Relaxed structures: Si0.1875Ge0.75Sn0.0625/Si on Si(110)

Each layer is strained to the substrate's lattice, and an alloy is one quasirandom cell.

Bulk Si0.1875Ge0.75Sn0.0625, strained in its (110) plane (24 Ge, 6 Si and 2 Sn atoms), relaxed in r2SCAN+rVV10:
32
Lattice="7.682 0 0 0 10.864 0 0 0 8.194" pbc="T T T"
Ge 3.85 0.055 1.009
Ge 5.735 4.011 1.013
Ge 1.94 4.069 1.035
Ge 7.653 5.433 1.03
Ge 3.865 5.465 1.044
Ge 5.734 9.412 1.034
Si 1.948 9.555 1.137
Ge 7.673 10.809 1.139
Ge 1.953 8.176 3.048
Ge 3.866 1.319 3.1
Ge 7.66 1.353 3.072
Ge 1.932 2.732 3.077
Ge 5.751 2.749 3.073
Ge 3.876 6.773 3.069
Ge 7.654 6.797 3.069
Si 5.737 8.163 3.076
Ge 1.971 9.564 5.013
Ge 7.65 10.829 5.016
Si 3.873 0.061 5.135
Ge 5.743 4.024 5.129
Ge 1.933 4.077 5.109
Ge 7.658 5.448 5.112
Ge 3.86 5.469 5.099
Ge 5.712 9.432 5.113
Si 3.865 1.333 7.144
Sn 7.668 1.316 7.178
Ge 2.034 2.792 7.164
Si 5.653 2.774 7.166
Ge 3.935 6.721 7.172
Ge 7.582 6.72 7.17
Sn 1.918 8.231 7.193
Si 5.757 8.162 7.167

A superlattice of the two layers (48 Ge, 76 Si and 4 Sn atoms), relaxed in r2SCAN:
128
Lattice="7.682 0 0 0 10.864 0 0 0 31.752" pbc="T T T"
Ge 0.023 0.005 0.971
Ge 3.819 0.004 1.027
Ge 1.918 4.037 1.024
Ge 5.765 4.048 0.993
Ge 0 5.484 1.029
Ge 3.841 5.464 0.985
Ge 5.764 9.448 1.046
Si 1.921 9.47 0.977
Ge 7.671 1.338 2.989
Ge 5.752 2.743 3.031
Ge 3.871 6.777 3.019
Ge 1.94 8.189 2.981
Ge 3.852 1.308 3.091
Ge 1.929 2.735 3.081
Ge 7.656 6.801 3.084
Si 5.745 8.173 3.069
Ge 1.973 9.571 4.958
Ge 7.644 10.829 4.955
Si 3.874 0.067 5.13
Ge 5.737 4.008 5.102
Ge 1.937 4.083 5.104
Ge 7.651 5.438 5.11
Ge 3.865 5.479 5.066
Ge 5.706 9.43 5.107
Si 3.863 1.333 7.138
Sn 7.666 1.313 7.134
Si 5.65 2.773 7.149
Ge 3.934 6.722 7.148
Sn 1.914 8.236 7.147
Ge 2.034 2.793 7.154
Ge 7.578 6.719 7.161
Si 5.756 8.164 7.16
Ge 3.847 0.054 9.193
Ge 5.734 4.011 9.192
Ge 1.938 4.068 9.22
Ge 7.652 5.436 9.216
Ge 3.863 5.467 9.222
Ge 5.734 9.416 9.216
Si 1.945 9.551 9.299
Ge 7.675 10.814 9.307
Ge 1.952 8.182 11.222
Ge 3.863 1.317 11.284
Ge 7.66 1.35 11.256
Ge 1.932 2.735 11.264
Ge 5.749 2.748 11.255
Ge 3.876 6.775 11.254
Ge 7.653 6.8 11.254
Si 5.737 8.168 11.257
Ge 1.971 9.56 13.2
Ge 7.649 10.838 13.217
Si 3.873 0.064 13.319
Ge 5.741 4.022 13.314
Ge 1.933 4.081 13.297
Ge 3.862 5.478 13.295
Ge 7.654 5.453 13.299
Ge 5.711 9.431 13.295
Si 3.868 1.328 15.332
Sn 7.663 1.322 15.396
Ge 2.038 2.805 15.36
Si 5.647 2.8 15.372
Ge 3.945 6.703 15.393
Ge 7.572 6.706 15.371
Sn 1.918 8.218 15.383
Si 5.756 8.181 15.361
Si 3.87 0.045 17.333
Si 5.739 9.474 17.343
Si 5.736 4.046 17.368
Si 1.941 4.102 17.357
Si 3.862 5.426 17.404
Si 7.657 5.387 17.351
Si 1.949 9.591 17.502
Si 7.656 10.797 17.508
Si 3.853 1.371 19.275
Si 7.67 1.37 19.337
Si 1.921 2.713 19.264
Si 5.76 2.719 19.304
Si 3.845 6.785 19.311
Si 7.68 6.785 19.255
Si 1.932 8.134 19.322
Si 5.752 8.133 19.275
Si 0.004 -0.001 21.236
Si 1.917 4.067 21.194
Si 5.766 4.086 21.211
Si 0.006 5.44 21.193
Si 3.837 5.422 21.219
Si 1.918 9.498 21.232
Si 5.765 9.507 21.193
Si 3.839 10.857 21.189
Si 0 1.356 23.145
Si 3.842 1.355 23.113
Si 1.92 2.712 23.12
Si 5.764 2.715 23.124
Si 0.003 6.792 23.121
Si 3.84 6.789 23.131
Si 1.922 8.148 23.148
Si 5.761 8.147 23.117
Si 3.844 0.001 25.042
Si 1.922 4.073 25.041
Si 5.762 4.073 25.044
Si 0 5.43 25.041
Si 3.843 5.43 25.046
Si 5.761 9.502 25.044
Si 1.923 9.508 25.06
Si 7.681 10.861 25.056
Si 3.844 1.36 26.966
Si 7.681 1.362 26.963
Si 1.922 2.715 26.963
Si 5.762 2.719 26.966
Si 0.001 6.787 26.966
Si 3.843 6.786 26.965
Si 1.923 8.143 26.971
Si 5.761 8.145 26.969
Si 3.842 -0.001 28.887
Si 1.922 4.073 28.885
Si 5.762 4.077 28.887
Si 0.004 5.428 28.888
Si 3.84 5.426 28.881
Si 1.922 9.512 28.879
Si 5.762 9.508 28.89
Si 0.001 10.858 28.868
Si 0.003 1.359 30.767
Si 3.84 1.362 30.804
Si 1.919 2.701 30.793
Si 5.765 2.693 30.784
Si 0.007 6.807 30.792
Si 3.837 6.81 30.775
Si 5.763 8.133 30.799
Si 1.922 8.156 30.792
